Relaxed crystal structures

BaSiO3 (P21/c), relaxed in r2SCAN:
{"group": "P2_1/c", "cell": {"a": 7.821, "b": 6.308, "c": 14.228, "beta": 118.37}, "sites": [["Ba", "4e", 0.2112, 0.0992, 0.1246], ["Ba", "4e", 0.2569, 0.5948, 0.334], ["Si", "4e", 0.1704, 0.0876, 0.4095], ["Si", "4e", 0.4523, 0.6478, 0.1123], ["O", "4e", 0.0265, 0.6086, 0.8567], ["O", "4e", 0.0676, 0.1869, 0.8984], ["O", "4e", 0.3125, 0.0915, 0.3496], ["O", "4e", 0.3269, 0.057, 0.5387], ["O", "4e", 0.3971, 0.6366, 0.5456], ["O", "4e", 0.4357, 0.6639, 0.2198]]}

BaGeO3 (P21/c), relaxed in r2SCAN:
{"group": "P2_1/c", "cell": {"a": 8.028, "b": 6.451, "c": 14.49, "beta": 117.67}, "sites": [["Ba", "4e", 0.2159, 0.0927, 0.1252], ["Ba", "4e", 0.2578, 0.5962, 0.3383], ["Ge", "4e", 0.1596, 0.0883, 0.4079], ["Ge", "4e", 0.4539, 0.6444, 0.1165], ["O", "4e", 0.0135, 0.6219, 0.8564], ["O", "4e", 0.0578, 0.1714, 0.8972], ["O", "4e", 0.3001, 0.0807, 0.3389], ["O", "4e", 0.33, 0.0771, 0.5431], ["O", "4e", 0.4022, 0.6312, 0.5446], ["O", "4e", 0.4336, 0.6735, 0.2289]]}

CaGeO3 (P21/c), relaxed in r2SCAN:
{"group": "P2_1/c", "cell": {"a": 7.27, "b": 6.116, "c": 13.208, "beta": 113.42}, "sites": [["Ca", "4e", 0.2148, 0.1087, 0.1255], ["Ca", "4e", 0.267, 0.5643, 0.3636], ["Ge", "4e", 0.1441, 0.0883, 0.4069], ["Ge", "4e", 0.4413, 0.6516, 0.1289], ["O", "4e", 1.0222, 0.6523, 0.8568], ["O", "4e", 0.0379, 0.1603, 0.9107], ["O", "4e", 0.2904, 0.1328, 0.3262], ["O", "4e", 0.326, 0.0799, 0.5477], ["O", "4e", 0.3879, 0.6136, 0.5502], ["O", "4e", 0.4202, 0.6632, 0.253]]}
